Relaxed structures from a DFT study of CCN adsorbed on Si-terminated tetragonal MoSi2(112)

They can include metastable forms and reference structures, such as a clean host or a free molecule. Learned potentials proposed many of the starting structures, and made any amorphous part.

A slab (C2Mo24NSi60), relaxed in rev-vdW-DF2 with the first 48 atoms held:
87
Lattice="12.8556 0 0 -3.222 9.6417 0 0 0 25" pbc="T T F"
Si 3.178 3.18 6
Si 9.606 3.18 6
Si -0.039 6.394 6
Si 6.389 6.394 6
Si 3.172 9.608 6
Si 9.6 9.608 6
Si 5.609 2.397 6.673
Si 12.036 2.397 6.673
Si 2.392 5.611 6.673
Si 8.82 5.611 6.673
Si -0.825 8.825 6.673
Si 5.603 8.825 6.673
Mo 1.581 1.583 7.321
Mo 8.009 1.583 7.321
Mo 4.793 4.797 7.321
Mo 11.22 4.797 7.321
Mo 1.576 8.011 7.321
Mo 8.004 8.011 7.321
Si 3.982 0.769 7.968
Si 10.41 0.769 7.968
Si 0.765 3.983 7.968
Si 7.193 3.983 7.968
Si 3.977 7.197 7.968
Si 10.404 7.197 7.968
Si 3.196 3.199 8.641
Si 9.624 3.199 8.641
Si -0.02 6.413 8.641
Si 6.407 6.413 8.641
Si 3.191 9.627 8.641
Si 9.619 9.627 8.641
Mo 5.597 2.385 9.289
Mo 12.024 2.385 9.289
Mo 2.38 5.599 9.289
Mo 8.808 5.599 9.289
Mo -0.836 8.813 9.289
Mo 5.591 8.813 9.289
Si 1.57 1.571 9.937
Si 7.997 1.571 9.937
Si 4.781 4.785 9.937
Si 11.209 4.785 9.937
Si 1.564 7.999 9.937
Si 7.992 7.999 9.937
Si 4 0.787 10.609
Si 10.428 0.787 10.609
Si 0.784 4.001 10.609
Si 7.212 4.001 10.609
Si 3.995 7.215 10.609
Si 10.423 7.215 10.609
Mo 3.187 3.2 11.285
Mo 9.617 3.187 11.269
Mo -0.03 6.402 11.26
Mo 6.418 6.406 11.266
Mo 3.184 9.62 11.298
Mo 9.609 9.618 11.261
Si 12.035 2.402 11.85
Si 2.385 5.625 11.842
Si 8.825 5.61 11.847
Si 5.616 2.399 11.857
Si -0.816 8.824 11.853
Si 5.606 8.836 11.9
Si 8.044 8.013 12.642
Si 1.568 1.578 12.728
Si 4.793 4.814 12.707
Si 11.233 4.796 12.735
Si 1.574 7.998 12.723
Si 8.007 1.572 12.773
Mo 4.04 7.199 13.113
Mo 4.004 0.815 13.177
Mo 10.44 0.795 13.188
Mo 0.801 4.019 13.187
Mo 7.226 4.037 13.163
Mo -2.412 7.237 13.172
Si 6.319 0.109 13.931
Si 3.198 3.198 13.87
Si 9.633 3.167 13.865
Si 0.015 6.412 13.853
Si 6.413 6.374 13.867
Si 9.607 9.602 13.86
Si -0.706 2.382 14.321
Si 5.619 2.523 14.35
Si 8.964 5.558 14.323
Si -0.779 8.858 14.347
Si 2.546 5.557 14.42
Si 5.865 8.655 14.462
C 4.031 8.527 15.03
C 3.432 7.339 15.378
N 2.825 6.417 15.998

A slab (C2Mo24NSi60), relaxed in rev-vdW-DF2 with the first 48 atoms held:
87
Lattice="12.8556 0 0 -3.222 9.6417 0 0 0 25" pbc="T T F"
Si 3.178 3.18 6
Si 9.606 3.18 6
Si -0.039 6.394 6
Si 6.389 6.394 6
Si 3.172 9.608 6
Si 9.6 9.608 6
Si 5.609 2.397 6.673
Si 12.036 2.397 6.673
Si 2.392 5.611 6.673
Si 8.82 5.611 6.673
Si -0.825 8.825 6.673
Si 5.603 8.825 6.673
Mo 1.581 1.583 7.321
Mo 8.009 1.583 7.321
Mo 4.793 4.797 7.321
Mo 11.22 4.797 7.321
Mo 1.576 8.011 7.321
Mo 8.004 8.011 7.321
Si 3.982 0.769 7.968
Si 10.41 0.769 7.968
Si 0.765 3.983 7.968
Si 7.193 3.983 7.968
Si 3.977 7.197 7.968
Si 10.404 7.197 7.968
Si 3.196 3.199 8.641
Si 9.624 3.199 8.641
Si -0.02 6.413 8.641
Si 6.407 6.413 8.641
Si 3.191 9.627 8.641
Si 9.619 9.627 8.641
Mo 5.597 2.385 9.289
Mo 12.024 2.385 9.289
Mo 2.38 5.599 9.289
Mo 8.808 5.599 9.289
Mo -0.836 8.813 9.289
Mo 5.591 8.813 9.289
Si 1.57 1.571 9.937
Si 7.997 1.571 9.937
Si 4.781 4.785 9.937
Si 11.209 4.785 9.937
Si 1.564 7.999 9.937
Si 7.992 7.999 9.937
Si 4 0.787 10.609
Si 10.428 0.787 10.609
Si 0.784 4.001 10.609
Si 7.212 4.001 10.609
Si 3.995 7.215 10.609
Si 10.423 7.215 10.609
Mo 3.189 3.189 11.271
Mo 9.611 3.196 11.277
Mo -0.014 6.407 11.27
Mo 6.401 6.403 11.264
Mo 3.179 9.619 11.263
Mo 9.612 9.621 11.296
Si 5.611 2.396 11.848
Si 2.395 5.61 11.848
Si 8.825 5.615 11.836
Si 12.043 2.403 11.857
Si -0.831 8.841 11.902
Si 5.617 8.818 11.853
Si 1.608 8.013 12.632
Si 7.991 1.59 12.724
Si 4.798 4.8 12.719
Si 11.205 4.819 12.724
Si 7.999 8.012 12.726
Si 1.575 1.581 12.77
Mo -2.397 7.207 13.122
Mo 4.01 0.8 13.187
Mo 10.431 0.815 13.17
Mo 0.801 4.04 13.164
Mo 7.229 4.013 13.186
Mo 4.016 7.241 13.178
Si 6.387 6.443 13.847
Si 12.74 0.15 13.93
Si 3.178 3.188 13.866
Si 9.597 3.241 13.871
Si -0.03 6.38 13.873
Si 3.128 9.628 13.861
Si 5.604 2.506 14.32
Si 11.946 2.614 14.348
Si 2.488 5.611 14.327
Si 5.491 9.051 14.338
Si 8.74 5.771 14.413
Si -0.563 8.667 14.46
C -2.392 8.565 15.021
C 9.821 7.416 15.409
N 9.13 6.55 16.013

A slab (C2Mo24NSi60), relaxed in rev-vdW-DF2 with the first 48 atoms held:
87
Lattice="12.8556 0 0 -3.222 9.6417 0 0 0 25" pbc="T T F"
Si 3.178 3.18 6
Si 9.606 3.18 6
Si -0.039 6.394 6
Si 6.389 6.394 6
Si 3.172 9.608 6
Si 9.6 9.608 6
Si 5.609 2.397 6.673
Si 12.036 2.397 6.673
Si 2.392 5.611 6.673
Si 8.82 5.611 6.673
Si -0.825 8.825 6.673
Si 5.603 8.825 6.673
Mo 1.581 1.583 7.321
Mo 8.009 1.583 7.321
Mo 4.793 4.797 7.321
Mo 11.22 4.797 7.321
Mo 1.576 8.011 7.321
Mo 8.004 8.011 7.321
Si 3.982 0.769 7.968
Si 10.41 0.769 7.968
Si 0.765 3.983 7.968
Si 7.193 3.983 7.968
Si 3.977 7.197 7.968
Si 10.404 7.197 7.968
Si 3.196 3.199 8.641
Si 9.624 3.199 8.641
Si -0.02 6.413 8.641
Si 6.407 6.413 8.641
Si 3.191 9.627 8.641
Si 9.619 9.627 8.641
Mo 5.597 2.385 9.289
Mo 12.024 2.385 9.289
Mo 2.38 5.599 9.289
Mo 8.808 5.599 9.289
Mo -0.836 8.813 9.289
Mo 5.591 8.813 9.289
Si 1.57 1.571 9.937
Si 7.997 1.571 9.937
Si 4.781 4.785 9.937
Si 11.209 4.785 9.937
Si 1.564 7.999 9.937
Si 7.992 7.999 9.937
Si 4 0.787 10.609
Si 10.428 0.787 10.609
Si 0.784 4.001 10.609
Si 7.212 4.001 10.609
Si 3.995 7.215 10.609
Si 10.423 7.215 10.609
Mo 3.182 3.191 11.26
Mo 9.611 3.189 11.268
Mo -0.028 6.409 11.269
Mo 6.404 6.403 11.282
Mo 3.2 9.627 11.316
Mo 9.606 9.615 11.259
Si 12.038 2.401 11.846
Si 2.401 5.603 11.837
Si 5.605 2.407 11.858
Si 8.823 5.603 11.852
Si -0.823 8.82 11.853
Si 5.6 8.824 11.915
Si 8.034 8.011 12.632
Si 1.552 1.585 12.72
Si 8.04 1.621 12.671
Si 4.774 4.817 12.697
Si 11.216 4.797 12.725
Si 1.548 8.012 12.72
Mo 3.995 0.818 13.162
Mo 10.455 0.804 13.164
Mo 0.798 4.015 13.17
Mo 7.22 4.024 13.171
Mo -2.418 7.239 13.177
Mo 4.017 7.218 13.183
Si 6.261 0.094 13.857
Si 3.135 3.23 13.854
Si 9.604 3.19 13.868
Si -0.079 6.441 13.877
Si 6.398 6.395 13.893
Si 9.557 9.624 13.861
Si -0.829 2.493 14.328
Si 5.438 2.676 14.35
Si 8.869 5.651 14.334
Si 2.267 5.8 14.3
Si -0.937 9.055 14.345
Si 5.882 8.727 14.435
C 4.084 8.7 14.967
C 3.622 8.365 16.254
N 3.232 8.089 17.322

A slab (C2Mo24NSi60), relaxed in rev-vdW-DF2 with the first 48 atoms held:
87
Lattice="12.8556 0 0 -3.222 9.6417 0 0 0 25" pbc="T T F"
Si 3.178 3.18 6
Si 9.606 3.18 6
Si -0.039 6.394 6
Si 6.389 6.394 6
Si 3.172 9.608 6
Si 9.6 9.608 6
Si 5.609 2.397 6.673
Si 12.036 2.397 6.673
Si 2.392 5.611 6.673
Si 8.82 5.611 6.673
Si -0.825 8.825 6.673
Si 5.603 8.825 6.673
Mo 1.581 1.583 7.321
Mo 8.009 1.583 7.321
Mo 4.793 4.797 7.321
Mo 11.22 4.797 7.321
Mo 1.576 8.011 7.321
Mo 8.004 8.011 7.321
Si 3.982 0.769 7.968
Si 10.41 0.769 7.968
Si 0.765 3.983 7.968
Si 7.193 3.983 7.968
Si 3.977 7.197 7.968
Si 10.404 7.197 7.968
Si 3.196 3.199 8.641
Si 9.624 3.199 8.641
Si -0.02 6.413 8.641
Si 6.407 6.413 8.641
Si 3.191 9.627 8.641
Si 9.619 9.627 8.641
Mo 5.597 2.385 9.289
Mo 12.024 2.385 9.289
Mo 2.38 5.599 9.289
Mo 8.808 5.599 9.289
Mo -0.836 8.813 9.289
Mo 5.591 8.813 9.289
Si 1.57 1.571 9.937
Si 7.997 1.571 9.937
Si 4.781 4.785 9.937
Si 11.209 4.785 9.937
Si 1.564 7.999 9.937
Si 7.992 7.999 9.937
Si 4 0.787 10.609
Si 10.428 0.787 10.609
Si 0.784 4.001 10.609
Si 7.212 4.001 10.609
Si 3.995 7.215 10.609
Si 10.423 7.215 10.609
Mo 3.194 3.188 11.274
Mo 9.61 3.185 11.253
Mo -0.033 6.406 11.266
Mo 6.399 6.401 11.267
Mo 3.189 9.628 11.278
Mo 9.623 9.621 11.284
Si 8.819 5.613 11.848
Si -0.828 8.821 11.832
Si 5.619 2.399 11.923
Si 2.397 5.619 11.857
Si 5.612 8.843 11.851
Si 12.015 2.395 11.951
Si 1.641 1.557 12.595
Si 8.041 1.594 12.653
Si 11.217 4.751 12.725
Si 4.859 4.855 12.692
Si 1.585 8.025 12.654
Si 8.003 7.978 12.713
Mo 4.031 0.776 13.162
Mo 10.419 0.762 13.159
Mo 0.829 4.031 13.181
Mo 7.233 4 13.177
Mo -2.413 7.251 13.188
Mo 4.003 7.265 13.166
Si 3.186 3.521 13.78
Si 9.67 3.069 13.902
Si -0.056 6.346 13.862
Si 6.456 6.361 13.883
Si 3.195 9.597 13.881
Si 9.566 9.602 13.879
Si 9.087 5.429 14.301
Si -0.648 8.713 14.282
Si 5.793 8.731 14.327
Si 2.292 5.892 14.368
Si 5.874 2.244 14.505
Si 0.548 2.107 14.769
C 4.016 2.264 14.954
C 2.933 1.958 15.703
N 1.797 1.836 16.126

A slab (C2Mo24NSi60), relaxed in rev-vdW-DF2 with the first 48 atoms held:
87
Lattice="12.8556 0 0 -3.222 9.6417 0 0 0 25" pbc="T T F"
Si 3.178 3.18 6
Si 9.606 3.18 6
Si -0.039 6.394 6
Si 6.389 6.394 6
Si 3.172 9.608 6
Si 9.6 9.608 6
Si 5.609 2.397 6.673
Si 12.036 2.397 6.673
Si 2.392 5.611 6.673
Si 8.82 5.611 6.673
Si -0.825 8.825 6.673
Si 5.603 8.825 6.673
Mo 1.581 1.583 7.321
Mo 8.009 1.583 7.321
Mo 4.793 4.797 7.321
Mo 11.22 4.797 7.321
Mo 1.576 8.011 7.321
Mo 8.004 8.011 7.321
Si 3.982 0.769 7.968
Si 10.41 0.769 7.968
Si 0.765 3.983 7.968
Si 7.193 3.983 7.968
Si 3.977 7.197 7.968
Si 10.404 7.197 7.968
Si 3.196 3.199 8.641
Si 9.624 3.199 8.641
Si -0.02 6.413 8.641
Si 6.407 6.413 8.641
Si 3.191 9.627 8.641
Si 9.619 9.627 8.641
Mo 5.597 2.385 9.289
Mo 12.024 2.385 9.289
Mo 2.38 5.599 9.289
Mo 8.808 5.599 9.289
Mo -0.836 8.813 9.289
Mo 5.591 8.813 9.289
Si 1.57 1.571 9.937
Si 7.997 1.571 9.937
Si 4.781 4.785 9.937
Si 11.209 4.785 9.937
Si 1.564 7.999 9.937
Si 7.992 7.999 9.937
Si 4 0.787 10.609
Si 10.428 0.787 10.609
Si 0.784 4.001 10.609
Si 7.212 4.001 10.609
Si 3.995 7.215 10.609
Si 10.423 7.215 10.609
Mo 3.197 3.195 11.295
Mo 9.618 3.182 11.255
Mo -0.023 6.408 11.274
Mo 6.402 6.41 11.258
Mo 3.186 9.618 11.288
Mo 9.605 9.613 11.257
Si 8.834 5.615 11.843
Si 5.605 8.833 11.843
Si 5.583 2.409 11.887
Si 12.017 2.407 11.85
Si 2.399 5.601 11.877
Si -0.826 8.821 11.851
Si 1.546 1.526 12.616
Si 4.851 4.812 12.603
Si 8.031 1.575 12.717
Si 1.583 7.998 12.704
Si 8.013 7.994 12.729
Si 11.218 4.781 12.758
Mo 7.246 4.008 13.13
Mo 4.007 0.808 13.176
Mo 10.443 0.804 13.173
Mo 0.804 4.014 13.152
Mo -2.414 7.232 13.175
Mo 4.012 7.234 13.177
Si 9.644 3.161 13.856
Si 0.009 6.342 13.876
Si 6.397 6.324 13.864
Si 3.188 9.545 13.888
Si 9.635 9.563 13.873
Si 2.927 2.918 14.011
Si -0.583 2.284 14.321
Si 8.928 5.572 14.308
Si -0.565 8.698 14.32
Si 5.817 8.706 14.296
Si 5.973 2.213 14.423
Si 2.67 5.491 14.427
C 3.409 4.102 15.432
C 4.537 3.578 15.894
N 5.488 2.825 16.069
